Relaxed structures: amorphous Zn0.8Si0.2O1.2 on 4H-SiC

The learned potential PET-MAD made the insulator by melting and quenching. DFT then relaxed each cell, the stacks only partly.

A periodic stack with two interfaces, and hydrogen caps where the channel is cut (C120H24O78Si131Zn44), relaxed in r2SCAN:
397
Lattice="9.2284 5.328 0 -9.2284 5.328 0 0 0 48.6112" pbc="T T T"
Si 0.019 0.014 0.025
Si -4.632 2.676 0.017
Si -1.538 2.659 0.03
Si 1.527 2.685 -0.002
Si -6.139 5.319 0.038
Si 6.14 5.327 0.036
Si -1.537 7.994 0.007
C 0.005 1.783 0.647
C 3.072 1.781 0.6
C -7.682 4.436 0.629
C -4.601 4.449 0.633
C -1.534 4.442 0.623
C 4.608 4.435 0.613
C 7.695 4.449 0.62
C 1.534 4.457 0.593
C -3.077 7.113 0.617
C -0.001 7.107 0.618
C 3.068 7.106 0.612
C 6.139 7.107 0.627
Si 0.002 1.778 2.522
Si 3.075 1.778 2.505
Si -4.611 4.441 2.517
Si -1.536 4.441 2.511
Si 1.538 4.444 2.494
Si 4.611 4.437 2.502
Si 7.691 4.441 2.515
Si -3.077 7.107 2.506
Si 0.002 7.101 2.51
Si 3.073 7.101 2.501
Si 6.148 7.104 2.518
Si 1.541 9.765 2.517
C -1.538 0.888 3.142
C 1.538 0.888 3.142
C -6.152 3.552 3.142
C -3.076 3.552 3.142
C 0 3.552 3.142
C 3.076 3.552 3.142
C 6.152 3.552 3.142
C -4.614 6.216 3.142
C -1.538 6.216 3.142
C 1.538 6.216 3.142
C 4.614 6.216 3.142
C 0 8.88 3.142
Si -1.538 0.888 5.036
Si 1.538 0.888 5.036
Si -6.152 3.552 5.036
Si -3.076 3.552 5.036
Si 0 3.552 5.036
Si 3.076 3.552 5.036
Si 6.152 3.552 5.036
Si -4.614 6.216 5.036
Si -1.538 6.216 5.036
Si 1.538 6.216 5.036
Si 4.614 6.216 5.036
Si 0 8.88 5.036
C -3.076 1.776 5.666
C 0 1.776 5.666
C 3.076 1.776 5.666
C -7.69 4.44 5.666
C -4.614 4.44 5.666
C -1.538 4.44 5.666
C 1.538 4.44 5.666
C 4.614 4.44 5.666
C 7.69 4.44 5.666
C -3.076 7.104 5.666
C 0 7.104 5.666
C 3.076 7.104 5.666
Si -3.076 1.776 7.554
Si 0 1.776 7.554
Si 3.076 1.776 7.554
Si -7.69 4.44 7.554
Si -4.614 4.44 7.554
Si -1.538 4.44 7.554
Si 1.538 4.44 7.554
Si 4.614 4.44 7.554
Si 7.69 4.44 7.554
Si -3.076 7.104 7.554
Si 0 7.104 7.554
Si 3.076 7.104 7.554
C 0 0 8.178
C -4.614 2.664 8.178
C -1.538 2.664 8.178
C 1.538 2.664 8.178
C 4.614 2.664 8.178
C -6.152 5.328 8.178
C -3.076 5.328 8.178
C 0 5.328 8.178
C 3.076 5.328 8.178
C 6.152 5.328 8.178
C -1.538 7.992 8.178
C 1.538 7.992 8.178
Si 0 0 10.071
Si -4.614 2.664 10.071
Si -1.538 2.664 10.071
Si 1.538 2.664 10.071
Si 4.614 2.664 10.071
Si -6.152 5.328 10.071
Si -3.076 5.328 10.071
Si 0 5.328 10.071
Si 3.076 5.328 10.071
Si 6.152 5.328 10.071
Si -1.538 7.992 10.071
Si 1.538 7.992 10.071
C -3.076 1.776 10.702
C 0 1.776 10.702
C 3.076 1.776 10.702
C -7.69 4.44 10.702
C -4.614 4.44 10.702
C -1.538 4.44 10.702
C 1.538 4.44 10.702
C 4.614 4.44 10.702
C 7.69 4.44 10.702
C -3.076 7.104 10.702
C 0 7.104 10.702
C 3.076 7.104 10.702
H -3.076 1.776 11.772
H 0 1.776 11.772
H 3.076 1.776 11.772
H -7.69 4.44 11.772
H -4.614 4.44 11.772
H -1.538 4.44 11.772
H 1.538 4.44 11.772
H 4.614 4.44 11.772
H 7.69 4.44 11.772
H -3.076 7.104 11.772
H 0 7.104 11.772
H 3.076 7.104 11.772
H -3.076 1.776 15.632
H 0 1.776 15.632
H 3.076 1.776 15.632
H -7.69 4.44 15.632
H -4.614 4.44 15.632
H -1.538 4.44 15.632
H 1.538 4.44 15.632
H 4.614 4.44 15.632
H 7.69 4.44 15.632
H -3.076 7.104 15.632
H 0 7.104 15.632
H 3.076 7.104 15.632
C -3.076 1.776 16.702
C 0 1.776 16.702
C 3.076 1.776 16.702
C -7.69 4.44 16.702
C -4.614 4.44 16.702
C -1.538 4.44 16.702
C 1.538 4.44 16.702
C 4.614 4.44 16.702
C 7.69 4.44 16.702
C -3.076 7.104 16.702
C 0 7.104 16.702
C 3.076 7.104 16.702
Si 0 0 17.333
Si -4.614 2.664 17.333
Si -1.538 2.664 17.333
Si 1.538 2.664 17.333
Si 4.614 2.664 17.333
Si -6.152 5.328 17.333
Si -3.076 5.328 17.333
Si 0 5.328 17.333
Si 3.076 5.328 17.333
Si 6.152 5.328 17.333
Si -1.538 7.992 17.333
Si 1.538 7.992 17.333
C 0 0 19.227
C -4.614 2.664 19.227
C -1.538 2.664 19.227
C 1.538 2.664 19.227
C 4.614 2.664 19.227
C -6.152 5.328 19.227
C -3.076 5.328 19.227
C 0 5.328 19.227
C 3.076 5.328 19.227
C 6.152 5.328 19.227
C -1.538 7.992 19.227
C 1.538 7.992 19.227
Si -3.076 1.776 19.85
Si 0 1.776 19.85
Si 3.076 1.776 19.85
Si -7.69 4.44 19.85
Si -4.614 4.44 19.85
Si -1.538 4.44 19.85
Si 1.538 4.44 19.85
Si 4.614 4.44 19.85
Si 7.69 4.44 19.85
Si -3.076 7.104 19.85
Si 0 7.104 19.85
Si 3.076 7.104 19.85
C -3.076 1.776 21.738
C 0 1.776 21.738
C 3.076 1.776 21.738
C -7.69 4.44 21.738
C -4.614 4.44 21.738
C -1.538 4.44 21.738
C 1.538 4.44 21.738
C 4.614 4.44 21.738
C 7.69 4.44 21.738
C -3.076 7.104 21.738
C 0 7.104 21.738
C 3.076 7.104 21.738
Si -1.538 0.888 22.369
Si 1.538 0.888 22.369
Si -6.152 3.552 22.369
Si -3.076 3.552 22.369
Si 0 3.552 22.369
Si 3.076 3.552 22.369
Si 6.152 3.552 22.369
Si -4.614 6.216 22.369
Si -1.538 6.216 22.369
Si 1.538 6.216 22.369
Si 4.614 6.216 22.369
Si 0 8.88 22.369
C -1.538 0.888 24.262
C 1.538 0.888 24.262
C -6.152 3.552 24.262
C -3.076 3.552 24.262
C 0 3.552 24.262
C 3.076 3.552 24.262
C 6.152 3.552 24.262
C -4.614 6.216 24.262
C -1.538 6.216 24.262
C 1.538 6.216 24.262
C 4.614 6.216 24.262
C 0 8.88 24.262
Si -3.071 1.777 24.874
Si 0.002 1.775 24.903
Si 3.079 1.777 24.904
Si -4.611 4.434 24.881
Si -1.534 4.436 24.913
Si 1.536 4.445 24.906
Si 4.615 4.432 24.874
Si 7.684 4.438 24.9
Si -3.077 7.101 24.909
Si -0.006 7.099 24.892
Si 3.072 7.106 24.869
Si 1.536 9.766 24.887
C -3.065 1.772 26.74
C 4.614 4.419 26.747
C 3.065 7.109 26.742
C 0.016 1.769 26.807
C -4.608 4.418 26.768
C -1.528 4.421 26.821
C 7.663 4.436 26.806
C 1.543 4.457 26.824
C -6.146 7.102 26.821
C -3.087 7.088 26.823
C -0.022 7.094 26.769
C 1.531 9.759 26.775
Si 3.116 5.341 27.347
Si 4.622 7.961 27.326
Si -1.528 2.633 27.446
Si 1.546 2.68 27.416
Si 4.618 2.673 27.439
Si -6.137 5.302 27.383
Si -3.078 5.292 27.419
Si 6.111 5.341 27.377
Si -1.544 7.981 27.434
Si 1.504 7.973 27.369
Si -0.016 10.634 27.394
Si -0.014 5.34 27.479
O -6.089 5.207 29.019
O 3.317 5.462 28.983
O 5.917 5.469 29.008
O 4.629 7.84 28.999
O 1.458 7.929 29.017
O -0.062 10.559 29.044
O -1.544 2.524 29.078
O 1.609 2.719 29.061
O 4.688 2.735 29.102
O -3.108 5.203 29.063
O 0.03 5.419 29.114
O -1.55 7.955 29.073
Zn 3.067 8.729 29.932
Zn -7.634 5.721 29.969
Zn -2.993 3.413 30.065
Zn 1.71 6.062 30.054
Si 4.594 6.142 30.07
Zn -2.684 6.74 30.075
Zn 7.574 6.06 30.175
Zn -0.12 8.636 30.279
Si 1.581 2.908 30.691
Si 4.508 3.165 30.686
O 4.564 4.73 31.043
O 3.259 6.944 30.965
O 5.838 6.883 31.003
Zn -0.535 5.115 31.056
O 0.64 1.691 31.195
O 3.097 2.53 31.186
O 1.225 4.369 31.246
O 1.818 9.473 31.309
O -3.479 7.79 31.478
O -1.138 9.964 31.537
O -2.265 4.567 31.581
O -0.235 7.068 31.63
Zn -8.694 5.253 32.267
O -4.528 3.678 32.569
Zn 2.884 8.252 32.592
Zn -2.434 9.019 32.661
Si -2.985 3.925 32.917
Zn 5.318 6.602 32.877
O -2.239 2.489 33.274
Si -0.151 7.174 33.276
O 0.362 5.693 33.733
O 0.937 8.339 33.743
O 1.054 0.806 33.871
O 6.136 5.088 33.949
O -1.61 7.605 33.921
O 3.604 6.88 33.962
Zn -0.695 1.85 34.082
Zn 2.357 5.403 34.128
Zn 2.025 2.351 34.262
O -2.804 4.787 34.277
O 3.231 3.688 34.384
Zn 0.723 9.791 34.956
Zn -2.769 6.544 35.118
Zn -0.127 4.744 35.386
O 0.308 2.828 35.45
Si 6.616 5.492 35.452
O 8.261 5.54 35.532
Zn 4.068 7.513 35.696
O 6.042 6.961 35.923
Zn 4.3 3.48 35.979
Zn -2.849 3.815 36.004
O 1.597 5.432 35.995
O -4.475 6.915 36.004
Zn -5.641 5.496 36.399
O 6.131 4.322 36.511
O -1.623 5.312 36.506
O -7.56 5.053 36.592
Zn 0.33 1.288 36.728
O -4.678 3.841 36.665
Si 2.324 5.632 37.393
O 2.808 7.209 37.417
O 3.634 4.67 37.534
Zn -1.89 8.795 37.827
O -0.29 7.885 37.855
Zn 1.431 8.756 37.872
Zn -0.689 5.987 38.069
O -0.163 1.908 38.468
Zn -5.042 3.006 38.5
Zn 5.221 5.305 38.453
O 1.22 5.293 38.568
Zn 0.481 3.611 38.745
Zn -1.977 2.445 38.837
O 5.55 7.119 38.953
O -6.49 4.036 39.217
O -1.359 4.311 39.238
O 6.279 3.959 39.295
Zn -6.805 4.659 40.861
Zn -1.551 4.785 41.033
Zn 6.793 4.007 41.058
O -0.432 5.917 41.931
O -0.976 8.485 42.047
O -3.05 4.213 42.155
O 6.724 5.525 42.165
O -7.822 5.179 42.33
O -5.373 5.492 42.356
O -2.896 6.81 42.386
Si -3.786 5.517 42.847
Si -1.24 7.027 42.752
Zn -0.329 10.042 42.944
Si -6.617 5.245 43.512
Zn -2.326 3.153 43.644
Si 6.33 5.472 43.745
O -6.539 3.821 44.216
O 5.247 4.428 44.256
O 5.954 6.996 44.261
O 7.838 5.158 44.426
O -3.797 5.42 44.448
O -0.998 7.013 44.365
O -0.967 4.017 44.521
O -6.78 6.493 44.483
Zn -1.928 5.436 45.44
Zn 4.434 4.394 45.955
Zn -4.639 6.265 46.031
Zn 0.079 7.147 46.019
Zn 3.085 8.72 46.006
Zn 1.525 0.904 46.122
Zn -0.003 3.532 46.065
Zn -3.106 1.857 46.189
Zn -1.481 9.76 46.181
O 4.597 2.655 46.924
O 3.13 5.324 46.922
O -0.088 5.376 46.93
O 1.525 7.989 46.941
O -1.547 2.629 47.004
O -4.633 2.705 46.976
O 1.45 2.665 46.957
O -9.171 5.34 46.988
O -6.127 5.276 46.977
O 6.156 5.337 46.976
O -3.088 5.396 46.974
O -1.458 8.027 46.971
Si 3.08 5.333 48.527
Si 4.614 2.667 48.578
Si -3.058 5.337 48.602
Si -0.011 5.339 48.594
Si 1.535 7.987 48.602

A periodic stack with two interfaces, and hydrogen caps where the channel is cut (C120H24O78Si131Zn44), relaxed in r2SCAN:
397
Lattice="9.2284 5.328 0 -9.2284 5.328 0 0 0 45.9231" pbc="T T T"
Si 1.54 2.67 0.037
Si 1.558 7.925 0.031
Si -4.569 7.982 0.049
Si 4.605 7.982 0.018
Si 3.111 5.315 0.126
Si -1.484 7.961 0.061
C -1.541 4.394 0.547
C -0.003 1.749 0.585
C -4.618 4.45 0.577
C -6.138 7.078 0.58
C 6.141 7.052 0.555
C 1.55 9.73 0.624
C -1.524 9.767 0.586
C 1.543 4.43 0.661
C 4.639 4.404 0.692
C 0.028 7.047 0.656
C -3.046 7.093 0.661
C 3.099 7.099 0.687
Si -0.007 1.772 2.495
Si -4.619 4.446 2.498
Si -1.537 4.43 2.478
Si 1.533 4.441 2.527
Si 4.626 4.434 2.54
Si 7.69 4.446 2.497
Si -6.148 7.096 2.503
Si -3.069 7.101 2.527
Si 0.007 7.087 2.522
Si 3.08 7.106 2.54
Si 6.151 7.089 2.483
Si 1.542 9.762 2.515
C -1.538 0.888 3.142
C 1.538 0.888 3.142
C -6.152 3.552 3.142
C -3.076 3.552 3.142
C 0 3.552 3.142
C 3.076 3.552 3.142
C 6.152 3.552 3.142
C -4.614 6.216 3.142
C -1.538 6.216 3.142
C 1.538 6.216 3.142
C 4.614 6.216 3.142
C 0 8.88 3.142
Si -1.538 0.888 5.036
Si 1.538 0.888 5.036
Si -6.152 3.552 5.036
Si -3.076 3.552 5.036
Si 0 3.552 5.036
Si 3.076 3.552 5.036
Si 6.152 3.552 5.036
Si -4.614 6.216 5.036
Si -1.538 6.216 5.036
Si 1.538 6.216 5.036
Si 4.614 6.216 5.036
Si 0 8.88 5.036
C -3.076 1.776 5.666
C 0 1.776 5.666
C 3.076 1.776 5.666
C -7.69 4.44 5.666
C -4.614 4.44 5.666
C -1.538 4.44 5.666
C 1.538 4.44 5.666
C 4.614 4.44 5.666
C 7.69 4.44 5.666
C -3.076 7.104 5.666
C 0 7.104 5.666
C 3.076 7.104 5.666
Si -3.076 1.776 7.554
Si 0 1.776 7.554
Si 3.076 1.776 7.554
Si -7.69 4.44 7.554
Si -4.614 4.44 7.554
Si -1.538 4.44 7.554
Si 1.538 4.44 7.554
Si 4.614 4.44 7.554
Si 7.69 4.44 7.554
Si -3.076 7.104 7.554
Si 0 7.104 7.554
Si 3.076 7.104 7.554
C 0 0 8.178
C -4.614 2.664 8.178
C -1.538 2.664 8.178
C 1.538 2.664 8.178
C 4.614 2.664 8.178
C -6.152 5.328 8.178
C -3.076 5.328 8.178
C 0 5.328 8.178
C 3.076 5.328 8.178
C 6.152 5.328 8.178
C -1.538 7.992 8.178
C 1.538 7.992 8.178
Si 0 0 10.071
Si -4.614 2.664 10.071
Si -1.538 2.664 10.071
Si 1.538 2.664 10.071
Si 4.614 2.664 10.071
Si -6.152 5.328 10.071
Si -3.076 5.328 10.071
Si 0 5.328 10.071
Si 3.076 5.328 10.071
Si 6.152 5.328 10.071
Si -1.538 7.992 10.071
Si 1.538 7.992 10.071
C -3.076 1.776 10.702
C 0 1.776 10.702
C 3.076 1.776 10.702
C -7.69 4.44 10.702
C -4.614 4.44 10.702
C -1.538 4.44 10.702
C 1.538 4.44 10.702
C 4.614 4.44 10.702
C 7.69 4.44 10.702
C -3.076 7.104 10.702
C 0 7.104 10.702
C 3.076 7.104 10.702
H -3.076 1.776 11.772
H 0 1.776 11.772
H 3.076 1.776 11.772
H -7.69 4.44 11.772
H -4.614 4.44 11.772
H -1.538 4.44 11.772
H 1.538 4.44 11.772
H 4.614 4.44 11.772
H 7.69 4.44 11.772
H -3.076 7.104 11.772
H 0 7.104 11.772
H 3.076 7.104 11.772
H -3.076 1.776 15.632
H 0 1.776 15.632
H 3.076 1.776 15.632
H -7.69 4.44 15.632
H -4.614 4.44 15.632
H -1.538 4.44 15.632
H 1.538 4.44 15.632
H 4.614 4.44 15.632
H 7.69 4.44 15.632
H -3.076 7.104 15.632
H 0 7.104 15.632
H 3.076 7.104 15.632
C -3.076 1.776 16.702
C 0 1.776 16.702
C 3.076 1.776 16.702
C -7.69 4.44 16.702
C -4.614 4.44 16.702
C -1.538 4.44 16.702
C 1.538 4.44 16.702
C 4.614 4.44 16.702
C 7.69 4.44 16.702
C -3.076 7.104 16.702
C 0 7.104 16.702
C 3.076 7.104 16.702
Si 0 0 17.333
Si -4.614 2.664 17.333
Si -1.538 2.664 17.333
Si 1.538 2.664 17.333
Si 4.614 2.664 17.333
Si -6.152 5.328 17.333
Si -3.076 5.328 17.333
Si 0 5.328 17.333
Si 3.076 5.328 17.333
Si 6.152 5.328 17.333
Si -1.538 7.992 17.333
Si 1.538 7.992 17.333
C 0 0 19.227
C -4.614 2.664 19.227
C -1.538 2.664 19.227
C 1.538 2.664 19.227
C 4.614 2.664 19.227
C -6.152 5.328 19.227
C -3.076 5.328 19.227
C 0 5.328 19.227
C 3.076 5.328 19.227
C 6.152 5.328 19.227
C -1.538 7.992 19.227
C 1.538 7.992 19.227
Si -3.076 1.776 19.85
Si 0 1.776 19.85
Si 3.076 1.776 19.85
Si -7.69 4.44 19.85
Si -4.614 4.44 19.85
Si -1.538 4.44 19.85
Si 1.538 4.44 19.85
Si 4.614 4.44 19.85
Si 7.69 4.44 19.85
Si -3.076 7.104 19.85
Si 0 7.104 19.85
Si 3.076 7.104 19.85
C -3.076 1.776 21.738
C 0 1.776 21.738
C 3.076 1.776 21.738
C -7.69 4.44 21.738
C -4.614 4.44 21.738
C -1.538 4.44 21.738
C 1.538 4.44 21.738
C 4.614 4.44 21.738
C 7.69 4.44 21.738
C -3.076 7.104 21.738
C 0 7.104 21.738
C 3.076 7.104 21.738
Si -1.538 0.888 22.369
Si 1.538 0.888 22.369
Si -6.152 3.552 22.369
Si -3.076 3.552 22.369
Si 0 3.552 22.369
Si 3.076 3.552 22.369
Si 6.152 3.552 22.369
Si -4.614 6.216 22.369
Si -1.538 6.216 22.369
Si 1.538 6.216 22.369
Si 4.614 6.216 22.369
Si 0 8.88 22.369
C -1.538 0.888 24.262
C 1.538 0.888 24.262
C -6.152 3.552 24.262
C -3.076 3.552 24.262
C 0 3.552 24.262
C 3.076 3.552 24.262
C 6.152 3.552 24.262
C -4.614 6.216 24.262
C -1.538 6.216 24.262
C 1.538 6.216 24.262
C 4.614 6.216 24.262
C 0 8.88 24.262
Si -0.01 1.777 24.898
Si 3.078 1.779 24.893
Si -7.696 4.446 24.863
Si -4.62 4.443 24.901
Si -1.548 4.441 24.905
Si 1.533 4.443 24.892
Si 4.616 4.444 24.891
Si 7.692 4.443 24.914
Si -3.071 7.104 24.898
Si -0.004 7.104 24.905
Si 3.074 7.112 24.89
Si 6.151 7.103 24.865
C -7.717 4.473 26.72
C 6.136 7.111 26.721
C -0.037 1.796 26.806
C 3.07 1.796 26.792
C -4.649 4.456 26.812
C -1.585 4.451 26.805
C 1.512 4.46 26.773
C 4.609 4.468 26.778
C 7.69 4.466 26.841
C -3.071 7.122 26.782
C -0.014 7.119 26.807
C 3.06 7.145 26.784
Si 0.023 0.024 27.428
Si -4.596 2.662 27.375
Si -1.608 2.673 27.399
Si 1.51 2.689 27.378
Si 4.634 2.693 27.386
Si -6.213 5.341 27.379
Si -0.041 5.332 27.426
Si 3.052 5.362 27.374
Si 6.139 5.373 27.401
Si 1.511 8.052 27.362
Si -3.121 5.363 27.45
Si -1.547 8.008 27.464
O -4.397 2.595 29.021
O 1.461 2.647 29.019
O 4.71 2.726 29.027
O -6.411 5.331 29.048
O -0.12 5.275 29.049
O 3.052 5.428 28.991
O 1.484 8.294 28.995
O -1.793 2.574 29.067
O -8.989 5.363 29.11
O -3.236 5.401 29.095
O 6.136 5.533 29.071
O -1.56 8.044 29.111
Zn 3.096 2.015 29.949
Si 1.562 9.687 30.122
Zn -0.136 1.788 30.164
Si -3.181 1.908 30.209
Zn 1.447 4.423 30.179
Zn -4.701 4.485 30.154
Zn 4.549 4.61 30.159
Zn 2.936 7.112 30.224
Zn 7.532 4.458 30.34
Zn -3.069 7.152 30.35
Zn -1.539 4.443 30.365
Zn -0.147 7.1 30.463
O 2.894 8.983 30.898
O 4.742 6.477 31.043
O 0.173 9.093 31.003
O -1.902 1.125 31.129
O -3.202 3.429 31.122
O 3.093 3.638 31.078
O 1.446 6.176 31.073
O -0.006 3.382 31.247
O -1.675 6.134 31.357
O -5.074 6.379 31.383
O -7.617 5.735 31.467
O -3.064 8.846 31.501
Zn 4.325 3.361 32.533
Si -6.286 6.104 32.458
Zn 0.159 10.081 32.667
Zn 1.894 5.45 32.77
Zn 4.068 6.814 32.889
Zn -3.775 4.113 32.966
Zn -2.161 1.506 33.113
Zn 0.407 3.06 33.062
Zn -1.119 5.83 33.182
O 2.3 2.014 33.353
O 3.675 4.989 33.419
Zn -2.226 8.752 33.372
O 2.245 7.326 33.45
O -5.487 5.166 33.566
O -0.531 7.655 33.597
O -3.773 2.374 33.848
O 7.825 5.16 33.775
O 0.458 4.85 33.905
O -2.614 5.075 34.243
Si 0.97 7.911 34.231
O -3.912 8.18 34.252
O 1.107 9.528 34.253
O -0.848 2.425 34.405
Zn -3.879 6.361 34.907
Zn 4.189 4.309 35.119
Zn -6.574 4.879 35.23
Zn 2.041 2.349 35.294
Zn -0.567 0.697 35.399
Zn -1.634 3.859 35.56
Zn 1.059 5.333 35.743
Zn 4.869 7.689 35.718
O 1.022 7.314 35.751
O 1.362 0.796 36.046
O 2.46 3.974 36.117
O 5.083 5.727 36.085
O -5.763 3.56 36.377
O -4.66 6.356 36.657
O -0.569 4.994 36.789
O -2.847 2.985 36.911
Zn 1.611 8.435 37.19
O -1.102 1.015 37.279
Zn -4.754 4.672 37.632
Si 4.706 5.51 37.643
Zn -3.59 7.661 37.606
O 3.252 6.271 37.811
O -1.839 7.181 37.805
Zn 0.776 0.853 37.994
Si -2.214 1.932 38.041
O 4.579 3.914 38.007
Zn 2.624 3.498 38.13
Si -0.803 5.999 38.074
O 0.727 6.686 38.326
O 1.272 9.734 38.517
O 5.762 6.295 38.568
O 1.296 2.445 38.846
Si 2.15 6.353 39.03
O -1.697 2.6 39.41
O -4.409 4.287 39.386
O -1.044 5.167 39.436
O 2.275 4.882 39.678
Zn 0.066 3.476 39.874
O 2.518 7.567 40.019
Zn -2.619 4.325 40.147
Zn 1.477 9.251 40.27
Zn -4.828 2.866 40.556
Zn 3.499 5.289 41.122
O -3.494 3.849 41.885
O -0.19 3.889 41.858
O 4.465 6.788 41.88
O -0.588 6.565 42.115
O 1.267 1.228 42.191
O 1.375 9.316 42.159
O 4.164 3.947 42.251
O 1.83 5.501 42.343
O -2.68 8.432 42.267
Si 0.249 5.278 42.594
Zn -3.228 2.147 42.987
Zn -0.014 2.369 43.061
Si -7.755 5.315 43.147
Zn -2.312 6.735 43.064
Zn 0.059 8.142 43.121
Si 5.464 3.769 43.212
Zn -4.554 4.537 43.31
Zn 3.044 6.926 43.337
Zn 2.627 3.841 43.368
O -6.324 5.243 44.118
O -1.63 2.38 44.165
O 6.012 5.063 44.167
O 0.016 5.161 44.237
O -4.682 2.744 44.294
O 1.503 2.712 44.339
O -8.982 5.219 44.254
O -3.155 5.467 44.263
O 1.61 7.839 44.331
O -4.453 8.065 44.338
O -1.378 7.925 44.392
O 3.238 5.343 44.461
Si -1.56 2.593 45.819
Si 6.125 5.25 45.844
Si -6.184 5.303 45.883
Si -3.062 5.35 45.901
Si 0.017 5.283 45.878
Si 0.037 10.616 45.912
